Relaxed structures from a DFT study of an O vacancy near the interface of nitrided SiO2 on Si(001)

They can include metastable forms and reference structures, such as a clean host or a free molecule. Learned potentials proposed many of the starting structures, and made any amorphous part.

A reaction's end (H7N9O78Si169), relaxed in r2SCAN:
263
Lattice="12.1738 0 0 0 12.1738 0 0.1774 0.0424 29.7856" pbc="T T T"
O 0.748 5.763 0.122
O 4.871 9.846 0.162
O 7.221 2.594 0.301
Si 10.711 11.715 0.331
Si 1.623 0.286 0.364
Si 4.033 5.379 0.548
Si 8.772 3.044 0.553
O 1.29 3.404 0.634
Si 10.775 7.886 0.588
Si 6.37 10.361 0.603
Si 5.788 1.914 0.662
Si 8.495 6.995 0.721
Si 3.422 9.278 0.713
Si 0.076 6.338 1.548
Si 9.794 1.252 1.731
Si 1.413 2.206 1.744
Si 10.946 9.873 1.814
Si 4.854 3.661 1.9
Si 8.613 4.962 1.879
Si 3.756 7.289 1.869
Si 7.351 8.639 1.901
Si 6.107 0.034 1.995
Si 2.422 10.931 1.963
Si 11.643 1.84 3.098
Si 10.558 5.442 3.086
Si 1.837 6.753 3.117
Si 8.026 0.615 3.216
Si 3.077 2.968 3.249
Si 6.737 4.323 3.195
Si 5.555 7.916 3.24
Si 9.163 9.284 3.247
Si 0.598 10.301 3.247
Si 4.242 11.639 3.296
Si 9.85 7.326 4.446
Si 0.03 0.024 4.53
Si 7.372 2.474 4.533
Si 11.049 3.648 4.519
Si 2.424 4.881 4.484
Si 6.141 6.103 4.6
Si 1.246 8.501 4.586
Si 4.893 9.757 4.569
Si 3.695 1.242 4.687
Si 8.571 11.026 4.662
Si 9.2 3.08 5.89
Si 0.654 4.277 5.912
Si 4.261 5.486 5.883
Si 8.018 6.722 5.871
Si 11.594 7.915 5.921
Si 3.079 9.131 5.929
Si 6.714 10.379 5.943
Si 1.829 0.619 5.955
Si 5.564 1.861 5.952
Si 10.422 11.612 5.962
Si 6.128 0.023 7.31
Si 9.793 1.268 7.288
Si 1.248 2.468 7.294
Si 4.9 3.689 7.283
Si 8.59 4.907 7.265
Si 12.207 6.096 7.281
Si 3.678 7.298 7.281
Si 7.362 8.532 7.259
Si 11.007 9.75 7.288
Si 2.457 10.954 7.288
Si 7.971 0.629 8.64
Si 6.739 4.312 8.624
Si 5.523 7.912 8.621
Si 9.17 9.149 8.641
Si 4.282 11.581 8.642
Si 11.605 1.87 8.661
Si 3.072 3.072 8.655
Si 10.395 5.51 8.654
Si 1.854 6.705 8.655
Si 0.653 10.335 8.663
Si 3.662 1.231 9.994
Si 7.352 2.469 9.967
Si 11.012 3.7 10.017
Si 2.476 4.901 10.04
Si 6.132 6.119 10.024
Si 9.771 7.331 10.023
Si 1.239 8.511 10.043
Si 4.88 9.734 9.985
Si 8.563 10.97 10.002
Si 12.215 12.186 9.983
Si 5.51 1.854 11.296
Si 9.175 3.088 11.335
Si 6.708 10.347 11.325
Si 10.405 11.572 11.345
Si 1.846 0.605 11.37
Si 0.648 4.294 11.408
Si 4.305 5.537 11.407
Si 7.956 6.715 11.399
Si 11.576 7.932 11.418
Si 3.065 9.127 11.394
Si 9.814 1.255 12.643
Si 6.058 12.182 12.63
Si 1.282 2.44 12.727
Si 4.962 3.67 12.682
Si 7.318 8.553 12.731
Si 8.568 4.868 12.755
Si 12.168 6.103 12.792
Si 3.685 7.354 12.825
Si 10.977 9.781 12.772
Si 2.399 10.94 12.753
Si 7.925 0.65 13.866
Si 3.167 3.043 14.022
Si 4.248 11.559 14.035
Si 11.62 1.826 14.067
Si 6.752 4.234 14.111
Si 9.122 9.199 14.094
Si 10.352 5.447 14.181
Si 1.804 6.734 14.153
Si 5.553 7.965 14.18
Si 0.593 10.356 14.208
Si 8.488 11.126 15.329
Si 3.734 1.218 15.395
Si 7.38 2.346 15.372
Si 2.497 4.832 15.36
Si 9.676 7.339 15.425
Si 12.161 0.052 15.548
Si 11.011 3.581 15.526
Si 6.145 6.031 15.484
Si 4.948 9.869 15.523
Si 1.16 8.518 15.613
Si 5.734 1.256 16.642
Si 9.332 2.402 16.688
Si 0.868 3.873 16.727
Si 4.156 5.801 16.705
Si 6.583 11.182 16.736
Si 10.082 12.168 16.705
Si 1.843 0.914 16.76
Si 7.798 7.035 16.802
Si 3.194 8.88 16.787
Si 11.331 8.087 16.874
H 10.798 9.475 16.925
O 3.714 7.346 17.018
O 6.865 8.392 17.198
O 1.373 2.406 17.296
H 5.561 1.824 18.006
O 0.768 4.91 17.98
O 2.311 12.153 18.029
O 8.963 3.194 18.121
O 4.233 5.14 18.202
N 9.925 11.296 18.237
N 3.123 9.515 18.423
O 0.443 10.43 18.406
N 7.094 10.75 18.421
Si 6.682 9.072 18.703
Si 1.994 10.768 18.822
Si 8.308 6.702 19.076
Si 8.435 11.599 19.113
Si 11.123 7.489 19.221
Si 11.197 10.569 19.191
O 8.205 1.043 19.294
Si 8.369 2.648 19.531
Si 0.853 5.31 19.542
O 7.138 5.675 19.486
Si 4.356 8.842 19.517
O 7.796 8.213 19.578
Si 3.889 5.649 19.71
N 9.885 6.241 19.688
O 0.384 6.861 19.692
O 4.067 7.259 19.851
O 6.885 3.172 19.976
N 10.908 9.03 20.037
O 2.369 5.195 20.092
O 11.889 4.422 20.291
O 2.009 10.978 20.423
O 11.335 11.706 20.363
Si 6.535 4.647 20.566
O 8.757 11.116 20.631
Si 10.349 4.82 20.698
O 4.94 4.876 20.68
N 9.405 3.295 20.788
O 4.19 9.679 20.919
Si 10.093 11.668 21.41
Si 3.009 10.552 21.621
Si 10.766 9.025 21.783
O 7.346 4.985 21.933
H 6.984 9.959 21.963
O 9.825 0.893 22.074
H 6.409 9.533 22.158
Si 9.331 2.4 22.307
O 10.468 5.338 22.253
O 9.494 8.167 22.275
O 3.514 11.937 22.286
O 10.507 10.504 22.424
O 12.116 8.517 22.525
O 2.29 9.653 22.752
O 7.876 2.247 23.049
O 5.876 0.518 23.074
O 10.42 2.994 23.327
Si 7.069 5.639 23.386
Si 4.338 0.321 23.545
Si 11.004 4.483 23.528
O 5.471 5.535 23.472
O 7.47 7.2 23.539
O 0.44 4.456 23.591
Si 1.016 9.12 23.581
Si 8.785 8.141 23.74
Si 7.016 1.226 23.989
O 2.921 5.231 23.986
O 3.876 1.773 24.14
O 8.452 9.625 24.325
O 7.81 4.766 24.535
O 0.436 10.31 24.507
O 7.947 0.058 24.56
Si 4.388 5.427 24.634
O 1.424 7.916 24.58
Si 1.593 4.639 24.698
H 9.682 7.486 24.684
O 4.188 11.401 24.732
O 10.394 5.013 24.923
Si 8.777 10.99 25.149
O 10.33 11.454 25.063
O 6.204 1.946 25.239
Si 4.646 2.453 25.429
O 1.889 3.289 25.531
O 4.681 4.076 25.483
O 4.519 6.786 25.503
Si 8.989 4.625 25.643
Si 11.711 10.914 25.697
O 1.136 5.652 25.847
Si 0.908 7.221 25.947
O 5.376 9.387 25.883
Si 4.377 10.653 26.134
O 11.509 7.396 26.236
O 9.059 3.126 26.252
Si 5.274 7.86 26.457
O 0.384 12.043 26.48
O 2.992 10.004 26.696
O 8.404 10.762 26.703
O 6.752 7.351 26.784
O 11.3 9.852 26.838
N 3.78 2.039 26.885
O 8.726 5.641 26.852
Si 2.296 2.927 27.061
O 1.706 7.785 27.22
O 9.229 8.191 27.242
O 4.865 11.743 27.248
Si 10.829 8.395 27.303
O 10.805 1.47 27.463
Si 8.16 7.005 27.476
Si 9.405 2.252 27.582
O 1.158 2.017 27.722
Si 2.876 8.744 27.721
Si 12.255 0.833 27.75
H 7.277 1.336 27.81
O 4.306 7.961 27.758
N 8.243 1.038 27.861
Si 4.218 0.844 28.04
O 2.344 4.237 28.04
Si 8.461 11.539 28.121
O 9.552 3.3 28.831
O 11.355 8.124 28.794
O 9.883 11.31 28.891
O 2.955 0.413 28.965
O 5.353 1.482 29.002
O 7.31 10.839 29.019
O 7.939 6.797 29.05
H 5.121 5.62 29.175
O 2.567 9.196 29.227
N 0.222 0.101 29.337
Si 2.094 4.693 29.595

A reaction's end (H7N9O78Si169), relaxed in r2SCAN:
263
Lattice="12.1738 0 0 0 12.1738 0 0.1774 0.0424 29.7856" pbc="T T T"
O 0.741 5.765 0.127
O 4.863 9.85 0.169
O 7.21 2.592 0.299
Si 10.698 11.719 0.328
Si 1.616 0.286 0.363
Si 8.76 3.045 0.556
O 1.287 3.407 0.635
Si 4.029 5.383 0.552
Si 10.768 7.881 0.586
Si 6.363 10.365 0.604
Si 5.778 1.91 0.66
Si 8.486 7.004 0.722
Si 3.417 9.28 0.723
Si 0.069 6.338 1.553
Si 9.785 1.255 1.731
Si 1.407 2.207 1.742
Si 10.939 9.874 1.805
Si 4.846 3.661 1.898
Si 8.601 4.967 1.875
Si 3.751 7.291 1.875
Si 7.344 8.645 1.905
Si 6.101 0.035 1.998
Si 2.414 10.935 1.966
Si 11.636 1.841 3.096
Si 10.547 5.442 3.084
Si 1.83 6.756 3.12
Si 8.019 0.617 3.217
Si 3.07 2.971 3.248
Si 6.729 4.325 3.192
Si 5.55 7.92 3.243
Si 9.16 9.287 3.245
Si 0.587 10.303 3.244
Si 4.235 11.643 3.297
Si 9.843 7.327 4.444
Si 12.196 0.026 4.529
Si 7.365 2.477 4.531
Si 11.04 3.649 4.517
Si 2.416 4.883 4.484
Si 6.134 6.104 4.598
Si 1.238 8.505 4.585
Si 4.885 9.761 4.569
Si 3.687 1.246 4.686
Si 8.566 11.028 4.659
Si 5.557 1.865 5.948
Si 9.193 3.081 5.888
Si 0.645 4.279 5.91
Si 4.254 5.49 5.88
Si 8.011 6.722 5.868
Si 11.586 7.917 5.919
Si 3.071 9.135 5.926
Si 6.709 10.382 5.939
Si 1.821 0.622 5.952
Si 10.414 11.614 5.96
Si 6.121 0.026 7.304
Si 9.785 1.269 7.285
Si 1.24 2.47 7.292
Si 4.894 3.693 7.279
Si 8.582 4.908 7.262
Si 12.198 6.099 7.279
Si 3.672 7.302 7.277
Si 7.354 8.534 7.253
Si 10.998 9.752 7.285
Si 2.451 10.957 7.285
Si 7.961 0.634 8.635
Si 3.067 3.075 8.65
Si 6.731 4.315 8.623
Si 1.847 6.708 8.649
Si 5.516 7.917 8.616
Si 9.16 9.15 8.635
Si 4.279 11.582 8.636
Si 11.597 1.87 8.657
Si 10.385 5.514 8.651
Si 0.645 10.34 8.657
Si 12.21 0.014 9.981
Si 3.661 1.232 9.986
Si 7.343 2.471 9.967
Si 11.001 3.7 10.009
Si 2.471 4.905 10.033
Si 6.124 6.124 10.019
Si 9.756 7.334 10.021
Si 1.232 8.515 10.032
Si 4.878 9.739 9.983
Si 8.55 10.974 9.991
Si 5.503 1.851 11.298
Si 9.164 3.097 11.332
Si 6.706 10.352 11.327
Si 10.389 11.578 11.33
Si 1.85 0.605 11.361
Si 0.641 4.291 11.393
Si 4.299 5.542 11.401
Si 7.939 6.721 11.403
Si 11.568 7.935 11.402
Si 3.057 9.131 11.383
Si 9.806 1.262 12.631
Si 6.058 12.183 12.64
Si 1.289 2.442 12.712
Si 4.956 3.674 12.674
Si 7.307 8.562 12.743
Si 10.96 9.785 12.748
Si 2.404 10.942 12.747
Si 8.552 4.875 12.758
Si 12.154 6.098 12.766
Si 3.672 7.36 12.814
Si 7.929 0.662 13.872
Si 11.625 1.826 14.036
Si 3.167 3.05 14.019
Si 4.253 11.544 14.049
Si 6.735 4.233 14.116
Si 1.784 6.725 14.123
Si 9.127 9.193 14.096
Si 10.344 5.462 14.169
Si 5.524 7.986 14.184
Si 0.573 10.37 14.17
Si 8.498 11.123 15.316
Si 3.752 1.223 15.383
Si 7.379 2.352 15.393
Si 2.481 4.84 15.356
Si 9.666 7.335 15.446
Si 12.162 0.058 15.525
Si 11.017 3.586 15.479
Si 6.096 6.047 15.46
Si 1.101 8.514 15.543
Si 4.914 9.858 15.578
Si 1.849 0.933 16.722
Si 5.746 1.225 16.651
Si 9.37 2.403 16.658
Si 0.847 3.879 16.71
Si 4.121 5.835 16.701
Si 6.608 11.139 16.737
Si 10.091 12.178 16.695
Si 7.78 6.93 16.792
Si 3.072 8.883 16.764
Si 11.34 8.083 16.894
O 3.605 7.354 17.027
H 10.778 9.458 16.985
O 1.363 2.414 17.265
O 6.905 8.279 17.373
H 5.557 1.785 18.017
O 0.724 4.884 17.986
O 2.331 12.19 17.999
O 9.115 3.191 18.115
O 4.279 5.185 18.195
O 0.34 10.608 18.328
N 9.932 11.391 18.267
N 2.791 9.469 18.395
N 7.216 10.757 18.385
H 5.134 8.888 18.681
Si 7.272 9.069 18.788
Si 1.873 10.851 18.792
Si 8.576 6.621 18.969
O 8.685 8.274 19.116
Si 8.454 11.706 19.127
Si 11.268 7.477 19.25
Si 11.172 10.618 19.222
O 8.143 1.129 19.333
Si 8.428 2.728 19.508
Si 3.938 8.775 19.49
Si 0.897 5.221 19.558
N 10.08 6.13 19.649
Si 3.864 5.614 19.709
O 7.242 6.088 19.724
O 0.505 6.796 19.739
O 6.996 3.457 19.788
O 3.758 7.219 19.909
O 2.411 4.981 20.065
H 6.604 8.864 20.073
N 11.086 9.043 20.075
O 11.986 4.32 20.359
O 1.918 11.071 20.395
O 11.317 11.741 20.406
Si 6.626 4.844 20.552
O 8.755 11.162 20.636
Si 10.452 4.761 20.716
O 5.022 4.999 20.658
N 9.447 3.279 20.809
O 4.024 9.67 20.851
Si 10.087 11.677 21.455
Si 2.907 10.6 21.588
Si 10.791 9.018 21.794
O 7.377 4.949 21.984
O 9.822 0.885 22.151
O 9.458 8.197 22.212
Si 9.315 2.397 22.331
O 10.516 5.332 22.255
O 3.486 11.946 22.266
O 10.517 10.493 22.44
O 12.06 8.454 22.63
O 2.186 9.707 22.717
O 7.838 2.241 23.027
O 5.852 0.49 23.08
O 10.372 3.012 23.373
Si 7.073 5.643 23.41
Si 4.307 0.309 23.54
O 5.473 5.553 23.481
O 7.478 7.206 23.535
O 0.434 4.421 23.613
Si 11 4.485 23.553
Si 0.991 9.115 23.616
Si 8.783 8.164 23.699
Si 6.992 1.218 23.981
O 2.915 5.231 23.989
O 3.857 1.763 24.14
O 8.417 9.643 24.288
O 7.942 0.07 24.559
O 7.797 4.781 24.574
Si 4.384 5.428 24.636
H 9.718 7.536 24.626
O 1.492 7.935 24.601
O 0.416 10.291 24.556
Si 1.591 4.636 24.707
O 4.137 11.385 24.72
O 10.387 5.044 24.936
Si 8.755 10.989 25.143
O 10.312 11.439 25.078
O 6.186 1.939 25.232
Si 4.63 2.447 25.425
O 1.892 3.292 25.545
O 4.674 4.07 25.474
O 4.509 6.777 25.521
Si 8.991 4.638 25.664
Si 11.693 10.919 25.73
O 1.119 5.658 25.842
Si 0.931 7.232 25.95
O 5.357 9.385 25.869
Si 4.352 10.646 26.125
O 11.533 7.453 26.204
O 9.064 3.135 26.258
Si 5.271 7.863 26.456
O 0.374 12.063 26.481
O 2.977 9.995 26.706
O 8.376 10.758 26.697
O 6.757 7.361 26.767
N 3.775 2.039 26.89
O 8.732 5.645 26.881
O 11.293 9.883 26.899
Si 2.295 2.931 27.073
O 1.722 7.759 27.243
O 9.235 8.197 27.219
O 4.851 11.741 27.23
Si 10.833 8.404 27.303
O 10.799 1.478 27.475
Si 8.159 7.021 27.474
Si 9.398 2.256 27.586
O 1.154 2.028 27.737
Si 2.881 8.736 27.735
Si 12.25 0.844 27.758
N 8.233 1.04 27.849
H 7.267 1.339 27.784
O 4.32 7.972 27.769
Si 4.209 0.837 28.037
O 2.345 4.246 28.046
Si 8.445 11.54 28.114
O 9.54 3.302 28.835
O 11.346 8.084 28.788
O 9.864 11.319 28.891
O 2.946 0.405 28.961
O 5.346 1.467 29.001
O 7.927 6.838 29.049
O 7.295 10.843 29.016
H 5.114 5.626 29.177
O 2.563 9.191 29.238
N 0.213 0.104 29.34
Si 2.089 4.699 29.601

A reaction's end (H7N9O78Si169), relaxed in r2SCAN:
263
Lattice="12.1738 0 0 0 12.1738 0 0.1774 0.0424 29.7856" pbc="T T T"
O 0.747 5.764 0.121
O 4.869 9.847 0.163
O 7.22 2.595 0.298
Si 10.708 11.715 0.327
Si 1.619 0.288 0.36
Si 4.033 5.38 0.547
Si 8.771 3.042 0.552
O 1.289 3.405 0.633
Si 10.775 7.886 0.587
Si 6.37 10.36 0.598
Si 5.787 1.916 0.66
Si 8.494 7 0.723
Si 3.422 9.279 0.716
Si 0.076 6.338 1.548
Si 9.793 1.252 1.729
Si 1.411 2.206 1.742
Si 10.946 9.874 1.812
Si 4.854 3.662 1.899
Si 8.612 4.963 1.875
Si 3.756 7.289 1.869
Si 7.351 8.643 1.904
Si 6.108 0.034 1.99
Si 2.421 10.935 1.961
Si 11.642 1.84 3.097
Si 10.557 5.442 3.084
Si 1.837 6.754 3.117
Si 8.025 0.615 3.214
Si 3.077 2.968 3.247
Si 6.738 4.324 3.193
Si 5.555 7.917 3.24
Si 9.165 9.286 3.247
Si 0.598 10.302 3.246
Si 4.243 11.641 3.293
Si 9.851 7.326 4.445
Si 0.03 0.025 4.53
Si 7.373 2.474 4.531
Si 11.048 3.649 4.517
Si 2.424 4.881 4.483
Si 6.142 6.104 4.599
Si 1.247 8.502 4.586
Si 4.892 9.759 4.568
Si 3.696 1.243 4.685
Si 8.571 11.027 4.661
Si 5.566 1.862 5.949
Si 9.2 3.08 5.888
Si 0.654 4.277 5.91
Si 4.262 5.487 5.881
Si 8.019 6.723 5.87
Si 11.594 7.915 5.92
Si 3.079 9.132 5.928
Si 6.714 10.38 5.941
Si 1.83 0.62 5.953
Si 10.422 11.613 5.961
Si 6.128 0.024 7.309
Si 9.793 1.268 7.287
Si 1.249 2.468 7.292
Si 4.903 3.69 7.281
Si 8.59 4.907 7.263
Si 12.208 6.097 7.28
Si 3.68 7.298 7.28
Si 7.362 8.533 7.258
Si 11.007 9.75 7.287
Si 2.458 10.955 7.288
Si 7.971 0.629 8.64
Si 6.741 4.312 8.624
Si 5.524 7.912 8.62
Si 9.169 9.151 8.639
Si 4.284 11.582 8.643
Si 11.605 1.87 8.659
Si 3.075 3.072 8.652
Si 10.395 5.51 8.652
Si 1.855 6.705 8.654
Si 0.653 10.335 8.661
Si 3.664 1.233 9.994
Si 7.354 2.468 9.967
Si 11.011 3.7 10.015
Si 2.48 4.9 10.037
Si 6.135 6.119 10.024
Si 9.77 7.332 10.02
Si 1.24 8.511 10.042
Si 4.883 9.735 9.985
Si 8.562 10.971 10.003
Si 12.215 12.185 9.98
Si 5.512 1.855 11.298
Si 9.175 3.088 11.337
Si 6.711 10.344 11.329
Si 10.405 11.576 11.344
Si 1.846 0.604 11.366
Si 0.652 4.291 11.401
Si 4.308 5.537 11.406
Si 7.959 6.714 11.4
Si 11.574 7.934 11.412
Si 3.067 9.128 11.393
Si 9.816 1.257 12.648
Si 6.06 12.182 12.631
Si 1.278 2.437 12.723
Si 4.965 3.672 12.684
Si 7.322 8.549 12.738
Si 8.569 4.868 12.757
Si 12.17 6.1 12.777
Si 3.69 7.355 12.824
Si 10.976 9.785 12.766
Si 2.401 10.942 12.75
Si 7.927 0.647 13.868
Si 3.165 3.036 14.012
Si 4.25 11.56 14.036
Si 11.621 1.829 14.075
Si 6.752 4.243 14.119
Si 1.799 6.741 14.137
Si 9.128 9.199 14.097
Si 10.367 5.435 14.172
Si 5.555 7.962 14.188
Si 0.591 10.364 14.2
Si 2.47 4.827 15.331
Si 8.487 11.124 15.335
Si 3.735 1.219 15.395
Si 7.377 2.346 15.369
Si 9.719 7.331 15.407
Si 11.009 3.58 15.542
Si 6.143 6.034 15.505
Si 4.952 9.873 15.526
Si 12.16 0.051 15.553
Si 1.162 8.528 15.597
Si 5.734 1.26 16.645
Si 9.322 2.397 16.696
Si 0.87 3.875 16.739
Si 4.105 5.782 16.691
Si 6.585 11.186 16.747
Si 10.08 12.163 16.712
Si 1.846 0.914 16.76
Si 7.853 7.048 16.778
Si 3.188 8.886 16.775
Si 11.356 8.088 16.875
H 10.807 9.469 16.924
O 3.681 7.339 16.992
O 7.047 8.489 17.138
O 1.378 2.406 17.295
H 5.56 1.838 18.005
O 0.801 4.899 18.005
O 2.317 12.161 18.033
O 8.935 3.184 18.127
O 4.07 5.106 18.187
H 5.611 7.058 18.211
N 9.925 11.283 18.239
H 5.974 6.432 18.355
N 3.122 9.521 18.411
O 0.448 10.442 18.405
N 7.088 10.758 18.44
Si 6.714 9.063 18.668
Si 1.999 10.773 18.82
Si 8.365 6.678 19.064
Si 8.44 11.588 19.125
Si 11.172 7.491 19.225
Si 11.204 10.573 19.194
O 8.225 1.028 19.308
Si 8.362 2.634 19.544
O 7.344 5.516 19.506
Si 4.343 8.838 19.507
Si 0.868 5.294 19.57
O 7.762 8.154 19.58
Si 3.85 5.651 19.711
N 9.941 6.251 19.681
O 0.425 6.854 19.704
O 3.971 7.271 19.858
O 6.868 3.103 20.033
N 10.934 9.03 20.04
O 2.365 5.159 20.168
O 11.896 4.409 20.305
O 2.025 10.968 20.423
O 11.333 11.715 20.363
Si 6.575 4.607 20.583
O 4.995 4.933 20.615
O 8.764 11.093 20.64
Si 10.357 4.819 20.698
N 9.404 3.297 20.79
O 4.226 9.691 20.908
Si 10.094 11.665 21.415
Si 3.031 10.545 21.617
Si 10.783 9.025 21.786
O 7.333 4.958 21.971
O 9.811 0.888 22.076
Si 9.328 2.401 22.309
O 10.461 5.34 22.253
O 9.503 8.174 22.272
O 3.527 11.931 22.286
O 10.531 10.505 22.426
O 12.129 8.511 22.53
O 2.31 9.64 22.745
O 5.886 0.506 23.089
O 7.874 2.256 23.056
O 10.42 2.993 23.328
Si 7.053 5.65 23.402
Si 4.343 0.317 23.549
Si 10.993 4.486 23.53
O 5.452 5.563 23.474
O 7.466 7.212 23.52
O 0.428 4.461 23.597
Si 1.035 9.114 23.581
Si 8.776 8.157 23.729
Si 7.019 1.233 23.998
O 2.909 5.238 23.991
O 3.88 1.772 24.136
O 8.42 9.648 24.29
O 0.456 10.305 24.508
O 7.964 0.082 24.577
O 7.78 4.792 24.568
Si 4.375 5.436 24.639
O 1.44 7.912 24.583
Si 1.583 4.641 24.702
H 9.665 7.517 24.691
O 4.179 11.4 24.737
O 10.373 5.018 24.92
Si 8.777 10.992 25.14
O 10.336 11.43 25.05
O 6.202 1.954 25.243
Si 4.642 2.456 25.427
O 1.884 3.289 25.529
O 4.674 4.079 25.476
O 4.508 6.787 25.52
Si 8.977 4.633 25.655
Si 11.72 10.908 25.692
O 1.126 5.65 25.855
Si 0.912 7.222 25.949
O 5.374 9.388 25.888
Si 4.373 10.653 26.139
O 11.513 7.406 26.229
O 9.048 3.129 26.255
Si 5.273 7.862 26.465
O 0.384 12.047 26.471
O 2.989 10.003 26.703
O 8.41 10.756 26.695
O 6.755 7.352 26.778
O 11.312 9.855 26.844
N 3.776 2.041 26.883
O 8.735 5.644 26.872
Si 2.291 2.928 27.059
O 1.71 7.78 27.224
O 9.233 8.197 27.241
O 4.863 11.745 27.25
Si 10.833 8.398 27.302
O 10.8 1.465 27.453
Si 8.161 7.013 27.48
Si 9.4 2.249 27.579
Si 12.251 0.833 27.744
O 1.152 2.02 27.72
Si 2.877 8.742 27.727
H 7.272 1.33 27.811
O 4.311 7.967 27.77
N 8.24 1.032 27.858
Si 4.215 0.848 28.038
O 2.342 4.238 28.039
Si 8.46 11.533 28.114
O 9.554 3.293 28.829
O 11.356 8.12 28.793
O 9.88 11.306 28.889
O 2.952 0.417 28.963
O 5.351 1.486 29
O 7.308 10.831 29.011
O 7.931 6.817 29.053
H 5.121 5.62 29.174
O 2.563 9.195 29.233
N 0.219 0.102 29.332
Si 2.092 4.694 29.594
